Relaxed structures from a DFT study of interstitial S inside the layer in free-standing monolayer 2H-WS2

They can include metastable forms and reference structures, such as a clean host or a free molecule. Learned potentials proposed many of the starting structures, and made any amorphous part.

A slab (S73W36, charge -1, net moment 1 μB), relaxed in HSE06:
109
Lattice="18.9535 0 0 -9.4768 16.4142 0 0 0 19" pbc="T T F"
S 15.61 2.341 7.534
S 8.254 15.085 7.535
S 0.183 1.928 7.704
S -1.571 4.795 7.786
S -7.688 15.392 7.787
S 3.252 1.83 7.882
S 1.632 4.636 7.881
S 0.018 7.383 7.942
S -4.653 15.474 7.943
S 6.363 1.825 7.983
S 9.478 1.816 8.035
S 12.579 1.764 8.046
S 4.776 4.581 7.97
S 7.911 4.565 8.02
S 11.039 4.558 8.031
S 14.143 4.65 7.961
S 3.183 7.333 7.982
S 6.329 7.304 8.02
S 9.474 7.294 8.035
S 12.617 7.319 8.012
S -3.181 7.376 7.955
S -4.73 10.036 8
S 4.733 10.035 8.035
S 7.887 10.017 8.031
S 11.068 10.003 8.012
S -1.573 10.063 7.994
S 1.581 10.057 8.011
S -6.259 12.707 7.955
S 6.238 12.747 8.046
S 9.519 12.66 7.961
S -3.128 12.755 7.994
S 0.008 12.771 8.036
S -1.556 15.49 8.011
S 3.138 12.763 8.08
S 1.566 15.486 8.08
S 4.706 15.483 8.177
S 17.019 0.705 8.548
W -1.614 2.942 9.222
W -9.314 16.281 9.223
W 1.633 2.766 9.373
W 0.012 5.521 9.435
W -6.268 16.399 9.436
W 4.756 2.736 9.505
W 14.188 2.788 9.472
W -3.154 5.534 9.465
W 3.169 5.486 9.505
W -1.58 8.231 9.527
W 1.585 8.22 9.541
W 7.928 13.629 9.473
W -7.84 13.652 9.466
W -4.717 13.666 9.527
W -3.144 16.412 9.542
W 7.897 2.739 9.576
W 11.043 2.736 9.596
W 6.322 5.474 9.565
W 9.473 5.473 9.591
W 12.619 5.509 9.57
W -4.741 8.226 9.559
W 4.742 8.205 9.576
W 7.897 8.202 9.591
W 11.058 8.208 9.588
W -6.303 10.931 9.559
W -3.154 10.945 9.562
W -0.008 10.94 9.58
W 3.14 10.918 9.602
W 6.311 10.931 9.596
W 9.501 10.909 9.57
W -1.585 13.673 9.58
W 1.546 13.659 9.634
W -0.031 16.41 9.602
W 4.677 13.636 9.687
W 3.092 16.382 9.687
W 5.999 16.23 9.966
S -0.052 1.794 10.751
S 3.121 1.819 10.994
S 15.841 1.968 10.967
S 1.557 4.529 10.994
S -1.557 4.57 10.964
S -7.877 15.516 10.966
S 8.045 15.47 10.968
S 6.293 1.823 11.102
S 12.66 1.877 11.136
S 4.716 4.546 11.083
S 7.884 4.559 11.138
S 11.06 4.569 11.145
S 14.244 4.584 11.054
S -3.144 7.294 11.084
S -0.001 7.277 11.061
S 3.146 7.273 11.102
S 6.311 7.283 11.138
S 12.648 7.31 11.139
S -4.73 10.036 11.126
S -1.588 10.016 11.121
S 1.556 9.998 11.139
S 7.908 10.029 11.145
S 11.075 10.034 11.139
S -6.311 12.779 11.084
S -3.175 12.766 11.121
S 6.376 12.76 11.136
S 9.512 12.779 11.054
S -4.754 15.51 11.062
S -1.619 15.498 11.139
S 9.457 1.831 11.153
S 9.477 7.295 11.151
S 4.735 10.01 11.153
S -0.041 12.742 11.163
S 3.095 12.688 11.2
S 1.48 15.486 11.2
S 4.445 15.333 11.466

A slab (S73W36, charge -2), relaxed in r2SCAN+rVV10:
109
Lattice="19.0199 0 0 -9.5099 16.4717 0 0 0 19" pbc="T T F"
S 15.851 1.829 6.799
S 15.852 1.831 8.802
S -0.015 1.842 8.939
S 3.167 1.829 8.937
S 6.341 1.83 8.942
S 9.515 1.829 8.937
S 12.697 1.843 8.939
S -1.582 4.556 8.939
S 1.59 4.578 8.939
S 4.756 4.575 8.941
S 7.926 4.576 8.941
S 11.091 4.579 8.939
S 14.262 4.556 8.94
S -3.169 7.307 8.938
S -0.002 7.319 8.937
S 3.171 7.321 8.941
S 6.341 7.321 8.943
S 9.511 7.322 8.941
S 12.684 7.319 8.937
S -4.753 10.064 8.941
S -1.585 10.064 8.941
S 1.585 10.067 8.942
S 4.756 10.066 8.941
S 7.927 10.066 8.941
S 11.097 10.067 8.942
S -6.34 12.814 8.941
S -3.169 12.812 8.941
S 0.003 12.814 8.941
S 3.172 12.816 8.937
S 6.341 12.806 8.939
S 9.511 12.815 8.936
S -7.936 15.564 8.938
S -4.756 15.557 8.941
S -1.581 15.557 8.941
S 1.599 15.564 8.938
S 4.775 15.564 8.939
S 7.907 15.564 8.94
W 3.164 0 10.502
W 6.341 0 10.503
W 9.518 0 10.502
W 12.694 0.008 10.499
W 19.009 0.007 10.499
W 15.85 0.125 10.494
W 4.754 2.742 10.504
W 7.929 2.742 10.504
W 14.373 2.683 10.494
W 17.33 2.685 10.495
W 1.594 2.758 10.501
W 11.087 2.759 10.501
W 0.016 5.492 10.501
W 3.171 5.491 10.504
W 6.341 5.49 10.504
W 9.51 5.492 10.504
W 12.664 5.493 10.501
W 15.851 5.477 10.499
W -4.75 8.23 10.502
W -1.588 8.23 10.502
W 1.582 8.236 10.504
W 4.755 8.237 10.504
W 7.927 8.237 10.504
W 11.101 8.236 10.504
W -6.338 10.982 10.503
W -3.169 10.981 10.502
W 0.001 10.982 10.503
W 3.169 10.986 10.504
W 6.341 10.981 10.504
W 9.513 10.986 10.504
W -7.927 13.733 10.502
W -4.754 13.727 10.502
W -1.583 13.727 10.503
W 1.589 13.733 10.502
W 4.763 13.712 10.501
W 7.92 13.711 10.501
S -0.023 1.843 12.052
S 3.166 1.828 12.067
S 6.341 1.828 12.066
S 9.517 1.828 12.067
S 12.706 1.844 12.052
S -1.586 4.549 12.052
S 14.267 4.548 12.051
S 1.589 4.577 12.066
S 4.756 4.574 12.066
S 7.926 4.575 12.066
S 11.092 4.578 12.066
S -3.169 7.305 12.063
S -0.004 7.318 12.067
S 3.17 7.322 12.066
S 6.341 7.321 12.065
S 9.512 7.322 12.066
S 12.686 7.318 12.068
S -4.753 10.064 12.064
S -1.585 10.064 12.064
S 1.584 10.068 12.066
S 4.755 10.067 12.066
S 7.928 10.067 12.066
S 11.098 10.068 12.065
S -6.341 12.814 12.064
S -3.169 12.812 12.065
S 0.003 12.814 12.064
S 3.172 12.818 12.067
S 6.341 12.807 12.066
S 9.511 12.817 12.067
S -7.938 15.565 12.062
S -4.757 15.557 12.064
S -1.581 15.557 12.064
S 1.601 15.566 12.063
S 4.78 15.572 12.052
S 7.902 15.571 12.051
S 15.852 1.831 12.201

A slab (S73W36, charge -2), relaxed in HSE06:
109
Lattice="18.9535 0 0 -9.4768 16.4142 0 0 0 19" pbc="T T F"
S 15.796 1.824 6.799
S 15.796 1.824 8.797
S -0.013 1.836 8.953
S 3.156 1.823 8.955
S 6.318 1.823 8.961
S 9.479 1.823 8.955
S 12.649 1.837 8.953
S -1.575 4.541 8.953
S 14.211 4.541 8.953
S 1.587 4.564 8.956
S 4.74 4.559 8.961
S 7.896 4.559 8.961
S 11.048 4.564 8.956
S -3.159 7.283 8.955
S -0.002 7.293 8.955
S 3.159 7.297 8.961
S 6.318 7.295 8.963
S 9.477 7.297 8.961
S 12.638 7.293 8.955
S -4.737 10.028 8.961
S -1.58 10.028 8.961
S 1.579 10.031 8.961
S 4.737 10.03 8.961
S 7.899 10.03 8.961
S 11.057 10.031 8.962
S -6.319 12.768 8.961
S -3.159 12.767 8.961
S 0.002 12.768 8.961
S 3.16 12.769 8.955
S 6.318 12.757 8.956
S 9.476 12.769 8.955
S -7.908 15.508 8.956
S -4.741 15.503 8.961
S -1.577 15.503 8.961
S 1.591 15.508 8.955
S 4.757 15.508 8.953
S 7.879 15.507 8.954
W 3.152 0 10.516
W 6.318 0 10.518
W 9.484 0 10.515
W 12.647 0.007 10.508
W 18.942 0.007 10.508
W 15.794 0.129 10.497
W 4.736 2.731 10.518
W 7.9 2.731 10.518
W 14.327 2.672 10.497
W 17.264 2.672 10.497
W 1.589 2.751 10.513
W 11.047 2.752 10.512
W 0.018 5.472 10.513
W 3.161 5.473 10.519
W 6.318 5.47 10.52
W 9.475 5.473 10.519
W 12.617 5.472 10.513
W 15.795 5.458 10.508
W -4.735 8.2 10.516
W -1.583 8.2 10.516
W 1.575 8.207 10.518
W 4.737 8.207 10.52
W 7.898 8.207 10.52
W 11.061 8.207 10.519
W -6.317 10.943 10.518
W -3.159 10.942 10.518
W 0 10.943 10.518
W 3.157 10.947 10.518
W 6.318 10.941 10.519
W 9.479 10.947 10.519
W -7.901 13.684 10.516
W -4.739 13.679 10.518
W -1.579 13.679 10.518
W 1.583 13.685 10.515
W 4.748 13.662 10.513
W 7.888 13.661 10.513
S -0.029 1.839 12.054
S 3.152 1.822 12.076
S 6.318 1.822 12.076
S 9.484 1.822 12.076
S 12.665 1.839 12.053
S -1.581 4.527 12.054
S 14.217 4.526 12.053
S 1.584 4.562 12.075
S 4.739 4.557 12.076
S 7.897 4.557 12.076
S 11.051 4.562 12.075
S -3.159 7.276 12.071
S -0.005 7.29 12.076
S 3.157 7.297 12.076
S 6.318 7.295 12.076
S 9.478 7.297 12.077
S 12.641 7.29 12.076
S -4.737 10.027 12.074
S -1.581 10.027 12.073
S 1.578 10.032 12.076
S 4.736 10.032 12.076
S 7.899 10.031 12.076
S 11.058 10.032 12.076
S -6.321 12.77 12.074
S -3.159 12.767 12.075
S 0.003 12.77 12.073
S 3.161 12.774 12.076
S 6.318 12.761 12.075
S 9.475 12.773 12.076
S -7.914 15.512 12.07
S -4.742 15.503 12.073
S -1.575 15.503 12.073
S 1.596 15.512 12.07
S 4.766 15.521 12.053
S 7.869 15.52 12.053
S 15.795 1.825 12.201

A slab (S73W36), relaxed in r2SCAN+rVV10:
109
Lattice="19.0199 0 0 -9.5099 16.4717 0 0 0 19" pbc="T T F"
S 7.925 15.558 6.994
S 0.002 1.828 8.869
S 3.169 1.829 8.869
S 6.34 1.831 8.865
S 9.511 1.831 8.865
S 12.682 1.829 8.869
S 15.848 1.828 8.87
S -1.585 4.571 8.867
S 1.586 4.575 8.865
S 4.756 4.575 8.865
S 7.925 4.575 8.865
S 11.095 4.574 8.865
S 14.265 4.575 8.865
S -3.17 7.32 8.861
S 0.001 7.32 8.861
S 3.171 7.32 8.863
S 6.341 7.321 8.865
S 9.51 7.321 8.865
S 12.68 7.32 8.863
S -4.755 10.066 8.861
S -1.584 10.066 8.861
S 1.586 10.066 8.861
S 4.756 10.066 8.865
S 7.925 10.068 8.869
S 11.095 10.066 8.865
S -6.343 12.813 8.867
S -3.17 12.812 8.861
S 0.001 12.812 8.861
S 3.174 12.813 8.867
S 6.343 12.811 8.87
S 9.508 12.811 8.869
S -7.926 15.559 8.869
S -4.755 15.557 8.865
S -1.584 15.557 8.863
S 1.586 15.557 8.865
S 4.757 15.559 8.87
S 7.925 15.557 8.927
W 0.029 0.016 10.446
W 6.341 0 10.427
W 9.51 0 10.427
W 15.822 0.016 10.446
W -1.585 2.742 10.433
W 1.583 2.749 10.432
W 4.756 2.745 10.428
W 7.925 2.745 10.427
W 11.095 2.745 10.429
W 14.268 2.749 10.432
W -3.171 5.492 10.426
W 0.002 5.492 10.426
W 3.171 5.491 10.427
W 6.34 5.49 10.427
W 9.51 5.49 10.427
W 12.68 5.491 10.427
W -4.754 8.236 10.424
W -1.585 8.236 10.423
W 1.585 8.236 10.424
W 4.756 8.235 10.427
W 7.925 8.235 10.429
W 11.095 8.235 10.427
W -6.339 10.979 10.426
W -3.17 10.981 10.423
W 0.001 10.981 10.424
W 3.17 10.979 10.426
W 6.336 10.982 10.432
W 9.515 10.982 10.432
W -7.927 13.728 10.433
W -4.753 13.727 10.426
W -1.584 13.726 10.424
W 1.584 13.727 10.427
W 4.758 13.728 10.434
W 7.925 13.693 10.446
W -6.338 16.468 10.432
W 3.169 16.467 10.432
S 0.003 1.844 12.006
S 3.171 1.83 11.992
S 6.341 1.83 11.99
S 9.51 1.83 11.991
S 12.68 1.831 11.992
S 15.848 1.844 12.006
S -1.584 4.579 11.989
S 1.586 4.58 11.991
S 4.756 4.576 11.99
S 7.925 4.575 11.99
S 11.095 4.576 11.99
S 14.264 4.58 11.991
S -3.169 7.322 11.987
S 0 7.322 11.987
S 3.169 7.321 11.988
S 6.34 7.32 11.99
S 9.511 7.32 11.99
S 12.681 7.321 11.988
S -4.753 10.065 11.987
S -1.585 10.066 11.986
S 1.584 10.065 11.988
S 4.752 10.063 11.991
S 7.925 10.065 11.992
S 11.099 10.063 11.991
S -6.336 12.809 11.989
S -3.168 12.81 11.987
S -0.001 12.81 11.988
S 3.167 12.809 11.989
S 6.33 12.802 12.006
S 9.522 12.802 12.005
S -7.911 15.551 12.006
S -4.75 15.555 11.991
S -1.585 15.555 11.988
S 1.581 15.555 11.991
S 4.742 15.551 12.006
S 7.926 15.556 11.976

A slab (S73W36), relaxed in HSE06:
109
Lattice="18.9535 0 0 -9.4768 16.4142 0 0 0 19" pbc="T T F"
S 7.898 15.503 6.995
S 0.003 1.824 8.879
S 3.159 1.824 8.881
S 6.318 1.825 8.878
S 9.477 1.825 8.878
S 12.637 1.824 8.88
S 15.793 1.824 8.878
S -1.579 4.557 8.879
S 1.581 4.56 8.877
S 4.739 4.559 8.878
S 7.898 4.559 8.879
S 11.056 4.559 8.878
S 14.214 4.56 8.877
S -3.159 7.295 8.875
S 0 7.295 8.875
S 3.16 7.295 8.877
S 6.319 7.295 8.878
S 9.476 7.295 8.878
S 12.635 7.295 8.877
S -4.738 10.031 8.875
S -1.579 10.031 8.875
S 1.58 10.031 8.875
S 4.739 10.03 8.877
S 7.897 10.031 8.88
S 11.056 10.03 8.878
S -6.319 12.768 8.879
S -3.158 12.767 8.875
S 0 12.767 8.875
S 3.162 12.768 8.878
S 6.32 12.764 8.878
S 9.477 12.764 8.879
S -7.895 15.504 8.879
S -4.737 15.503 8.878
S -1.579 15.503 8.877
S 1.579 15.503 8.877
S 4.738 15.504 8.878
S 7.898 15.502 8.93
W 0.027 0.015 10.447
W 6.319 0 10.436
W 9.477 0 10.435
W 15.769 0.015 10.446
W -1.579 2.733 10.438
W 1.577 2.739 10.438
W 4.739 2.736 10.437
W 7.898 2.736 10.436
W 11.057 2.736 10.437
W 14.218 2.739 10.438
W -3.16 5.473 10.434
W 0.001 5.473 10.434
W 3.16 5.472 10.435
W 6.318 5.471 10.437
W 9.477 5.471 10.437
W 12.635 5.472 10.436
W -4.738 8.207 10.434
W -1.579 8.207 10.433
W 1.579 8.207 10.433
W 4.739 8.206 10.435
W 7.897 8.207 10.437
W 11.056 8.206 10.436
W -6.317 10.941 10.435
W -3.158 10.943 10.433
W 0 10.943 10.433
W 3.159 10.942 10.434
W 6.314 10.943 10.438
W 9.481 10.943 10.438
W 7.898 13.647 10.447
W -7.899 13.679 10.439
W -4.736 13.679 10.435
W -1.579 13.678 10.434
W 1.578 13.679 10.434
W 4.741 13.68 10.437
W -6.316 16.411 10.438
W 3.158 16.41 10.437
S 0.002 1.836 12.005
S 3.159 1.824 11.994
S 6.319 1.823 11.995
S 9.477 1.823 11.994
S 12.637 1.824 11.994
S 15.793 1.836 12.004
S -1.579 4.562 11.992
S 1.58 4.564 11.994
S 4.739 4.56 11.994
S 7.898 4.559 11.995
S 11.057 4.56 11.994
S 14.215 4.563 11.994
S -3.158 7.296 11.992
S 0 7.297 11.992
S 3.158 7.296 11.992
S 6.318 7.295 11.994
S 9.477 7.295 11.995
S 12.637 7.296 11.993
S -4.737 10.031 11.992
S -1.579 10.031 11.991
S 1.579 10.031 11.991
S 4.735 10.029 11.994
S 7.897 10.031 11.995
S 11.059 10.028 11.994
S -6.315 12.765 11.992
S -3.157 12.766 11.992
S 0 12.766 11.992
S 3.158 12.766 11.991
S 6.308 12.759 12.004
S 9.487 12.758 12.005
S -7.885 15.498 12.005
S -4.734 15.501 11.994
S -1.579 15.501 11.993
S 1.577 15.501 11.994
S 4.727 15.497 12.004
S 7.897 15.502 11.974

A slab (S73W36, charge +2), relaxed in HSE06:
109
Lattice="18.9535 0 0 -9.4768 16.4142 0 0 0 19" pbc="T T F"
S 3.196 1.822 7.939
S 6.331 1.827 7.929
S 9.464 1.827 7.929
S 12.6 1.821 7.939
S 0.083 1.871 7.948
S 15.713 1.871 7.948
S 1.597 4.592 7.939
S 4.749 4.565 7.933
S 7.898 4.564 7.928
S 11.047 4.565 7.933
S 14.199 4.592 7.939
S -1.579 4.732 7.861
S -3.173 7.344 7.93
S 0.014 7.344 7.93
S 3.168 7.305 7.929
S 6.322 7.293 7.928
S 9.473 7.293 7.928
S 12.627 7.305 7.929
S -4.733 10.034 7.926
S -1.579 10.043 7.925
S 1.575 10.034 7.926
S 4.735 10.018 7.929
S 7.898 10.019 7.933
S 11.061 10.018 7.929
S -6.282 12.73 7.931
S 3.123 12.73 7.93
S 6.299 12.736 7.94
S 9.497 12.736 7.939
S -3.148 12.76 7.925
S -0.011 12.76 7.925
S -7.747 15.416 7.861
S 4.589 15.415 7.861
S 7.898 15.408 7.948
S -4.688 15.49 7.931
S -1.579 15.496 7.926
S 1.53 15.489 7.93
W 6.342 0.001 9.492
W 9.453 0.001 9.492
S 17.374 0.911 9.52
W 4.763 2.738 9.494
W 7.898 2.743 9.491
W 11.033 2.738 9.494
W 1.649 2.776 9.5
W 14.147 2.776 9.5
W -1.579 3.083 9.505
W -3.162 5.538 9.497
W 0.004 5.538 9.497
W 3.174 5.491 9.494
W 6.325 5.475 9.491
W 9.471 5.475 9.491
W 12.622 5.491 9.494
W -4.751 8.227 9.492
W -1.579 8.237 9.493
W 1.593 8.227 9.492
W 4.745 8.204 9.491
W 7.898 8.2 9.491
W 11.05 8.203 9.491
W -6.306 10.921 9.492
W -3.155 10.945 9.491
W -0.004 10.945 9.491
W 3.148 10.921 9.492
W 6.309 10.921 9.494
W 9.487 10.921 9.494
W -7.841 13.642 9.497
W 4.682 13.642 9.497
W 7.899 13.599 9.5
W -4.712 13.663 9.493
W -1.579 13.674 9.491
W 1.553 13.663 9.493
W -9.175 16.241 9.505
W 6.017 16.24 9.505
W -6.258 16.384 9.497
W 3.099 16.383 9.497
S 3.202 1.822 11.055
S 6.334 1.826 11.055
S 9.462 1.827 11.055
S 12.594 1.822 11.055
S 0.09 1.876 11.067
S 15.705 1.876 11.066
S 1.6 4.597 11.055
S 4.752 4.567 11.052
S 7.898 4.564 11.053
S 11.044 4.566 11.052
S 14.196 4.597 11.055
S -1.579 4.741 11.139
S -3.173 7.35 11.057
S 0.015 7.35 11.057
S 3.169 7.307 11.055
S 6.322 7.293 11.053
S 9.473 7.292 11.053
S 12.626 7.307 11.055
S -4.732 10.034 11.057
S -1.579 10.046 11.057
S 1.573 10.034 11.057
S 4.734 10.016 11.055
S 7.898 10.016 11.052
S 11.062 10.016 11.055
S -6.278 12.726 11.057
S 3.119 12.727 11.057
S 6.296 12.731 11.055
S 9.5 12.73 11.056
S -3.146 12.759 11.057
S -0.013 12.759 11.057
S -7.74 15.411 11.139
S 4.581 15.411 11.139
S 7.898 15.398 11.067
S -4.684 15.487 11.057
S -1.579 15.495 11.057
S 1.525 15.487 11.057

A slab (S73W36, charge +1, net moment 1 μB), relaxed in HSE06:
109
Lattice="18.9535 0 0 -9.4768 16.4142 0 0 0 19" pbc="T T F"
S 0.265 1.976 7.804
S 15.53 1.977 7.804
S 7.898 15.197 7.804
S -1.579 4.808 7.855
S -7.682 15.378 7.855
S 4.523 15.378 7.855
S 3.263 1.829 7.993
S 12.532 1.829 7.994
S 1.636 4.646 7.993
S 14.159 4.646 7.994
S -3.179 7.377 8.024
S 0.021 7.377 8.024
S -6.257 12.707 8.024
S 3.098 12.708 8.024
S 6.271 12.674 7.993
S 9.524 12.674 7.994
S -4.656 15.479 8.024
S 1.498 15.479 8.024
S 6.35 1.826 8.053
S 9.445 1.826 8.053
S 4.769 4.577 8.056
S 7.898 4.567 8.073
S 11.026 4.577 8.056
S 3.177 7.322 8.053
S 6.324 7.291 8.073
S 9.471 7.291 8.073
S 12.618 7.322 8.054
S -4.729 10.036 8.053
S 1.57 10.036 8.053
S 4.725 10.002 8.053
S 7.898 9.995 8.056
S 11.07 10.002 8.053
S -1.579 10.055 8.051
S -3.138 12.755 8.051
S -0.02 12.755 8.051
S -1.579 15.491 8.053
S 17.375 0.912 8.851
W -1.58 3.054 9.381
W -9.201 16.255 9.381
W 6.043 16.255 9.381
W 1.674 2.79 9.506
W 14.121 2.79 9.507
W -3.16 5.533 9.538
W 0.001 5.533 9.538
W -7.844 13.647 9.538
W 4.686 13.647 9.538
W 7.898 13.57 9.507
W -6.263 16.384 9.538
W 3.105 16.384 9.538
W 6.341 -0.001 9.613
W 9.454 -0.001 9.613
W 4.771 2.737 9.6
W 7.898 2.741 9.629
W 11.024 2.737 9.6
W 3.177 5.498 9.6
W 6.325 5.475 9.633
W 9.47 5.475 9.633
W 12.618 5.499 9.6
W -4.749 8.227 9.613
W -1.579 8.236 9.598
W 1.59 8.227 9.613
W 4.743 8.205 9.629
W 7.898 8.199 9.633
W 11.052 8.205 9.629
W -6.305 10.923 9.613
W -3.154 10.945 9.621
W -0.004 10.945 9.621
W 3.147 10.923 9.613
W 6.303 10.914 9.6
W 9.492 10.914 9.6
W -4.713 13.664 9.598
W -1.579 13.673 9.621
W 1.555 13.664 9.598
S 0.015 1.832 10.909
S 15.78 1.833 10.909
S 7.898 15.485 10.909
S 3.161 1.813 11.107
S 12.634 1.814 11.107
S -1.579 4.626 11.117
S 1.572 4.566 11.107
S 14.223 4.566 11.107
S -3.161 7.307 11.147
S 0.003 7.306 11.147
S -6.309 12.759 11.148
S 3.151 12.759 11.147
S 6.308 12.77 11.107
S 9.487 12.77 11.107
S -7.839 15.469 11.117
S -4.727 15.499 11.147
S 1.569 15.499 11.148
S 4.681 15.469 11.117
S 6.321 1.821 11.181
S 9.474 1.821 11.181
S 4.734 4.557 11.172
S 7.897 4.56 11.196
S 11.06 4.557 11.172
S 3.158 7.299 11.181
S 6.319 7.295 11.196
S 9.476 7.295 11.196
S 12.637 7.299 11.181
S -4.733 10.034 11.183
S -1.579 10.032 11.18
S 1.575 10.034 11.183
S 4.735 10.03 11.181
S 7.898 10.036 11.172
S 11.06 10.03 11.181
S -3.157 12.766 11.18
S -0.001 12.766 11.18
S -1.579 15.497 11.183

A slab (S73W36, net moment 4 μB), relaxed in HSE06:
109
Lattice="18.9535 0 0 -9.4768 16.4142 0 0 0 19" pbc="T T F"
S 15.624 2.367 7.579
S 8.282 15.083 7.579
S 0.207 1.943 7.713
S -1.545 4.781 7.805
S -7.688 15.422 7.805
S 3.268 1.842 7.897
S 1.65 4.644 7.897
S 6.366 1.829 8
S 9.474 1.816 8.045
S 12.572 1.765 8.042
S 4.785 4.586 7.988
S 7.914 4.566 8.033
S 11.04 4.555 8.034
S 14.155 4.645 7.953
S 3.188 7.334 8
S 6.332 7.306 8.033
S 9.476 7.294 8.039
S 12.619 7.315 8.015
S -3.173 7.364 7.965
S 0.024 7.379 7.958
S -4.732 10.034 8.007
S 1.577 10.05 8.026
S 4.73 10.032 8.045
S 7.886 10.018 8.034
S 11.066 10.006 8.015
S -1.576 10.057 8.007
S -6.265 12.719 7.965
S 6.235 12.741 8.042
S 9.521 12.671 7.953
S -3.134 12.756 8.007
S -0.004 12.764 8.047
S -4.654 15.481 7.957
S -1.564 15.49 8.026
S 3.12 12.747 8.081
S 1.543 15.479 8.081
S 4.65 15.451 8.131
S 16.893 0.634 8.258
W -1.569 2.904 9.223
W -9.325 16.338 9.223
W 1.649 2.775 9.389
W 3.211 -0.001 9.452
W 4.766 2.744 9.526
W 14.186 2.778 9.48
W -3.143 5.515 9.472
W 0.025 5.517 9.452
W 3.18 5.49 9.526
W -1.578 8.223 9.539
W 7.919 13.632 9.48
W -7.852 13.67 9.472
W -4.723 13.671 9.539
W 6.33 0.001 9.559
W 7.902 2.742 9.591
W 11.045 2.733 9.6
W 6.33 5.478 9.581
W 9.479 5.475 9.598
W 12.626 5.497 9.568
W -4.74 8.218 9.563
W 1.587 8.217 9.56
W 4.746 8.208 9.591
W 7.902 8.207 9.598
W 11.059 8.209 9.59
W -6.309 10.935 9.563
W -3.16 10.942 9.573
W -0.012 10.936 9.594
W 3.137 10.915 9.614
W 6.31 10.934 9.6
W 9.495 10.921 9.568
W -1.592 13.671 9.594
W 1.538 13.654 9.639
W -0.035 16.409 9.614
W 4.666 13.632 9.673
W 3.082 16.374 9.673
W 5.994 16.227 9.881
S -0.04 1.801 10.775
S 15.868 1.93 10.928
S 8.027 15.512 10.928
S 3.132 1.827 11.016
S -1.546 4.544 10.961
S 1.569 4.535 11.016
S -7.894 15.539 10.961
S 6.301 1.827 11.122
S 12.658 1.859 11.137
S 4.728 4.553 11.104
S 11.069 4.568 11.149
S 14.251 4.569 11.06
S -3.145 7.279 11.088
S -0.001 7.272 11.079
S 3.153 7.278 11.122
S 12.649 7.301 11.139
S -4.738 10.031 11.131
S -1.594 10.011 11.134
S 7.911 10.037 11.149
S 11.068 10.039 11.139
S -6.325 12.786 11.088
S -3.183 12.764 11.134
S 6.36 12.768 11.137
S 9.503 12.792 11.06
S -4.758 15.513 11.079
S 9.463 1.831 11.165
S 7.895 4.564 11.153
S 6.321 7.291 11.153
S 9.484 7.299 11.158
S 1.554 9.997 11.155
S 4.739 10.015 11.165
S -0.046 12.74 11.175
S 3.094 12.693 11.203
S -1.621 15.497 11.155
S 1.483 15.482 11.203
S 4.47 15.347 11.421

A slab (S73W36), relaxed in HSE06:
109
Lattice="18.9535 0 0 -9.4768 16.4142 0 0 0 19" pbc="T T F"
S 0.398 2.054 7.735
S 15.397 2.054 7.734
S 7.897 15.043 7.735
S -1.579 4.837 7.784
S -7.656 15.363 7.784
S 4.498 15.363 7.785
S 3.315 1.85 7.992
S 12.48 1.85 7.992
S 1.681 4.681 7.992
S 14.115 4.681 7.991
S -3.187 7.391 8.027
S 0.029 7.391 8.028
S 6.263 12.618 7.992
S 9.532 12.618 7.992
S -6.249 12.694 8.027
S 3.091 12.694 8.028
S -4.641 15.479 8.027
S 1.483 15.479 8.028
S 6.364 1.836 8.097
S 9.431 1.835 8.097
S 4.788 4.588 8.112
S 7.898 4.573 8.144
S 11.007 4.588 8.111
S 3.193 7.329 8.098
S 6.33 7.288 8.145
S 9.465 7.288 8.144
S 12.603 7.329 8.097
S -4.732 10.034 8.08
S 1.574 10.034 8.08
S 4.726 9.985 8.098
S 7.898 9.974 8.111
S 11.069 9.985 8.097
S -1.579 10.059 8.067
S -3.134 12.752 8.067
S -0.024 12.752 8.067
S -1.579 15.495 8.08
S 17.375 0.912 8.295
W -1.579 3.004 9.203
W -9.244 16.28 9.203
W 6.086 16.28 9.203
W 1.714 2.813 9.483
W 14.081 2.813 9.482
W -3.155 5.522 9.506
W -0.003 5.522 9.506
W 7.897 13.524 9.483
W -7.852 13.656 9.506
W 4.694 13.656 9.506
W -6.276 16.386 9.506
W 3.117 16.386 9.506
W 4.781 2.736 9.641
W 11.014 2.736 9.64
W 3.181 5.508 9.641
W 12.614 5.508 9.64
W -4.746 8.226 9.639
W -1.579 8.232 9.603
W 1.588 8.226 9.64
W -6.305 10.926 9.639
W -3.154 10.945 9.64
W -0.005 10.946 9.64
W 3.147 10.926 9.64
W 6.297 10.906 9.641
W 9.498 10.906 9.64
W -4.717 13.666 9.603
W -1.579 13.673 9.64
W 1.558 13.666 9.603
W -3.138 16.412 9.639
W -0.02 16.412 9.639
W 7.898 2.738 9.688
W 6.326 5.476 9.704
W 9.469 5.476 9.704
W 4.741 8.206 9.688
W 7.898 8.198 9.704
W 11.054 8.206 9.688
S -0.032 1.805 10.746
S 15.828 1.805 10.746
S 7.898 15.54 10.746
S -1.579 4.531 11.02
S -7.921 15.516 11.02
S 4.763 15.516 11.02
S 3.14 1.793 11.106
S 12.656 1.793 11.106
S 1.544 4.558 11.106
S 14.251 4.558 11.106
S -3.146 7.273 11.144
S -0.012 7.273 11.144
S -6.331 12.788 11.144
S 3.172 12.788 11.144
S 6.302 12.798 11.106
S 9.494 12.799 11.106
S -4.764 15.503 11.144
S 1.605 15.503 11.144
S 6.315 1.805 11.226
S 9.481 1.805 11.226
S 4.721 4.549 11.225
S 11.074 4.549 11.224
S 3.141 7.301 11.226
S 12.654 7.301 11.226
S -4.728 10.037 11.207
S -1.579 10.023 11.194
S 1.569 10.037 11.207
S 4.724 10.043 11.226
S 11.071 10.044 11.226
S 7.898 10.051 11.225
S -3.165 12.77 11.194
S 0.007 12.77 11.195
S -1.579 15.49 11.207
S 7.898 4.552 11.266
S 6.312 7.299 11.266
S 9.484 7.299 11.266
